Relaxed surfaces of Sc4AsTe3 (Cmmm)

Miller indices refer to the conventional cell with roughly a = 8.3 Å, b = 11.6 Å, c = 4.1 Å. A slab's termination, or an adsorbate's site, needn't be the most stable one. Unless it was free, the lattice is the bulk crystal's, which may come from another functional.

A (201) slab with H added as an adsorbate (3 As, 1 H, 12 Sc and 9 Te atoms), relaxed in RPBE with the first 15 atoms held:
25
Lattice="8.2971 0 0 -0.026 8.297 0 0 0 21.1378" pbc="T T F"
Te 5.161 1.027 6.121
Te 1.01 5.164 6.121
Te 1.021 1.024 6.239
As 5.15 5.166 6.354
Sc 7.067 3.25 6.555
Sc 3.228 7.077 6.555
Sc 7.06 7.082 6.555
Sc 3.211 3.221 6.72
Sc 5.03 5.046 9.238
Sc 5.038 1.225 9.319
As 3.124 3.134 9.319
Te 7.272 3.134 9.319
Sc 1.209 5.042 9.319
Te 3.111 7.282 9.319
Te 7.259 7.282 9.319
Sc 1.219 1.223 9.372
Sc 3.054 3.063 11.91
Sc 7.487 3.042 12.09
Sc 3.018 7.497 12.09
As 1.113 1.117 12.232
Te 5.202 5.218 12.335
Sc 7.435 7.459 12.351
Te 5.225 1.139 12.465
Te 1.122 5.228 12.465
H 7.317 7.34 14.166

A (201) slab with H added as an adsorbate (3 As, 1 H, 12 Sc and 9 Te atoms), relaxed in RPBE with the first 15 atoms held:
25
Lattice="8.2971 0 0 -0.026 8.297 0 0 0 21.1378" pbc="T T F"
Te 5.161 1.027 6.121
Te 1.01 5.164 6.121
Te 1.021 1.024 6.239
As 5.15 5.166 6.354
Sc 7.067 3.25 6.555
Sc 3.228 7.077 6.555
Sc 7.06 7.082 6.555
Sc 3.211 3.221 6.72
Sc 5.03 5.046 9.238
Sc 5.038 1.225 9.319
As 3.124 3.134 9.319
Te 7.272 3.134 9.319
Sc 1.209 5.042 9.319
Te 3.111 7.282 9.319
Te 7.259 7.282 9.319
Sc 1.194 1.228 9.384
H 2.037 5.128 11.106
Sc 2.64 3.329 11.928
Sc 7.375 2.924 12.147
Sc 2.47 6.827 12.077
As 0.993 0.971 12.209
Sc 7.29 7.374 12.153
Te 5.026 5.175 12.341
Te 5.076 1.055 12.376
Te 0.591 5.115 13.584

A (201) slab with H added as an adsorbate (3 As, 1 H, 12 Sc and 9 Te atoms), relaxed in RPBE with the first 15 atoms held:
25
Lattice="8.2971 0 0 -0.026 8.297 0 0 0 21.1378" pbc="T T F"
Te 5.161 1.027 6.121
Te 1.01 5.164 6.121
Te 1.021 1.024 6.239
As 5.15 5.166 6.354
Sc 7.067 3.25 6.555
Sc 3.228 7.077 6.555
Sc 7.06 7.082 6.555
Sc 3.211 3.221 6.72
Sc 5.03 5.046 9.238
Sc 5.038 1.225 9.319
As 3.124 3.134 9.319
Te 7.272 3.134 9.319
Sc 1.209 5.042 9.319
Te 3.111 7.282 9.319
Te 7.259 7.282 9.319
Sc 1.221 1.222 9.298
Sc 3.177 3.03 11.895
As 1.022 1.378 12.056
Sc 7.174 3.024 12.068
Sc 2.581 7.535 12.246
Sc 7.741 7.506 12.232
Te 1.043 4.994 12.316
Te 5.182 5.237 12.395
Te 5.176 0.895 12.495
H 1.007 7.493 13.485

A (201) slab with OH added as an adsorbate (3 As, 1 H, 1 O, 12 Sc and 9 Te atoms), relaxed in RPBE with the first 15 atoms held:
26
Lattice="8.2971 0 0 -0.026 8.297 0 0 0 21.1378" pbc="T T F"
Te 5.161 1.027 6.121
Te 1.01 5.164 6.121
Te 1.021 1.024 6.239
As 5.15 5.166 6.354
Sc 7.067 3.25 6.555
Sc 3.228 7.077 6.555
Sc 7.06 7.082 6.555
Sc 3.211 3.221 6.72
Sc 5.03 5.046 9.238
Sc 5.038 1.225 9.319
As 3.124 3.134 9.319
Te 7.272 3.134 9.319
Sc 1.209 5.042 9.319
Te 3.111 7.282 9.319
Te 7.259 7.282 9.319
Sc 1.219 1.223 9.36
Sc 3.031 3.042 11.906
Sc 7.494 3.035 12.077
Sc 3.011 7.504 12.077
As 1.098 1.102 12.219
Te 5.194 5.211 12.333
Te 5.218 1.141 12.429
Te 1.124 5.223 12.43
Sc 7.423 7.447 12.659
O 7.358 7.381 14.523
H 7.006 7.01 15.34

A (201) slab (3 As, 12 Sc and 9 Te atoms), relaxed in RPBE with the first 15 atoms held:
24
Lattice="8.2971 0 0 -0.026 8.297 0 0 0 21.1378" pbc="T T F"
Te 5.161 1.027 6.121
Te 1.01 5.164 6.121
Te 1.021 1.024 6.239
As 5.15 5.166 6.354
Sc 7.067 3.25 6.555
Sc 3.228 7.077 6.555
Sc 7.06 7.082 6.555
Sc 3.211 3.221 6.72
Sc 5.03 5.046 9.238
Sc 5.038 1.225 9.319
As 3.124 3.134 9.319
Te 7.272 3.134 9.319
Sc 1.209 5.042 9.319
Te 3.111 7.282 9.319
Te 7.259 7.282 9.319
Sc 1.222 1.226 9.395
Sc 3.043 3.053 11.918
Sc 7.492 3.029 12.083
Sc 3.004 7.502 12.084
Sc 7.467 7.492 12.08
As 1.105 1.109 12.285
Te 5.235 5.252 12.396
Te 5.249 1.115 12.52
Te 1.098 5.253 12.521
